Relaxed structures: AlAs0.5625Sb0.4375/In0.875Al0.125As on InP(001)

Each layer is strained to the substrate's lattice, and an alloy is one quasirandom cell.

A superlattice of the two layers (Al27As39In21Sb9), relaxed in r2SCAN:
96
Lattice="8.3226 0 0 0 8.3226 0 0 0 36.1872" pbc="T T T"
Al 0.091 0.031 0.698
Al 4.062 0.003 0.774
Al 0.003 4.133 0.823
Al 4.159 4.156 0.871
As 2.05 0.021 2.195
Sb 6.264 0.016 2.231
As 2.061 4.144 2.21
As 6.264 4.135 2.248
Al 1.999 6.241 3.54
Al 2.066 2.087 3.612
Al 6.351 6.14 3.689
Al 6.248 2.171 3.759
As 0.052 2.097 5.067
As 4.101 2.1 5.062
As 0.069 6.227 5.076
Sb 4.12 6.234 5.114
Al 0.098 0.009 6.442
Al 0.113 4.154 6.462
Al 4.05 0.134 6.559
Al 4.034 4.037 6.581
As 2.034 0.042 7.992
Sb 6.274 0.048 7.995
As 2.031 4.122 8.001
Sb 6.274 4.12 8.003
Al 2.063 6.233 9.324
Al 1.972 2.094 9.444
Al 6.24 6.251 9.537
Al 6.381 2.079 9.661
Sb 4.111 2.096 11.022
Sb 0.061 6.24 11.045
Sb 4.085 6.225 11.028
As 0.083 2.097 11.051
Al 0.125 0.12 12.521
Al 4.017 0.005 12.598
Al 0.035 4.055 12.563
Al 4.135 4.154 12.665
Sb 6.251 0.032 14.007
As 2.049 4.131 14.022
As 6.278 4.118 13.968
As 2.051 0.044 14.073
Al 6.351 6.119 15.416
Al 1.984 6.226 15.366
Al 2.091 2.116 15.482
Al 6.221 2.196 15.53
As 0.008 2.106 16.817
As 0.021 6.214 16.829
As 4.142 2.208 16.912
Sb 4.15 6.132 16.884
In 8.322 0.01 18.394
In 0.028 4.147 18.45
In 4.164 0.084 18.466
Al 4.137 4.069 18.525
As 6.164 4.134 19.926
As 2.059 0.025 20.017
As 6.265 0.017 20.006
As 2.163 4.124 19.987
In 6.227 6.219 21.531
In 2.074 2.081 21.637
In 6.253 2.097 21.581
In 2.095 6.232 21.552
As 4.169 6.242 23.136
As 8.315 6.232 23.118
As 4.189 2.074 23.186
As 8.298 2.083 23.206
In 4.189 4.179 24.738
In 4.189 8.298 24.746
In 8.296 4.19 24.75
In 8.294 8.288 24.76
As 2.086 4.163 26.277
As 2.094 8.318 26.301
As 6.238 4.266 26.375
As 6.226 8.215 26.4
In 2.108 2.094 27.864
In 6.223 2.091 27.856
In 2.105 6.226 27.869
Al 6.224 6.227 27.864
As 8.221 6.245 29.298
As 0.001 2.071 29.396
As 4.27 6.146 29.386
As 4.17 2.173 29.487
Al 4.193 4.186 30.903
In 8.293 4.185 30.916
In 4.18 8.293 30.925
In 8.307 8.293 30.937
As 2.188 4.194 32.332
As 6.134 4.174 32.422
As 2.086 8.295 32.491
As 6.238 8.312 32.529
In 2.118 2.139 33.966
In 6.21 2.108 34.043
In 2.1 6.184 34.034
In 6.222 6.215 34.077
As 0.029 2.126 35.564
As 0.018 6.202 35.635
As 4.135 2.108 35.655
As 4.142 6.213 35.68
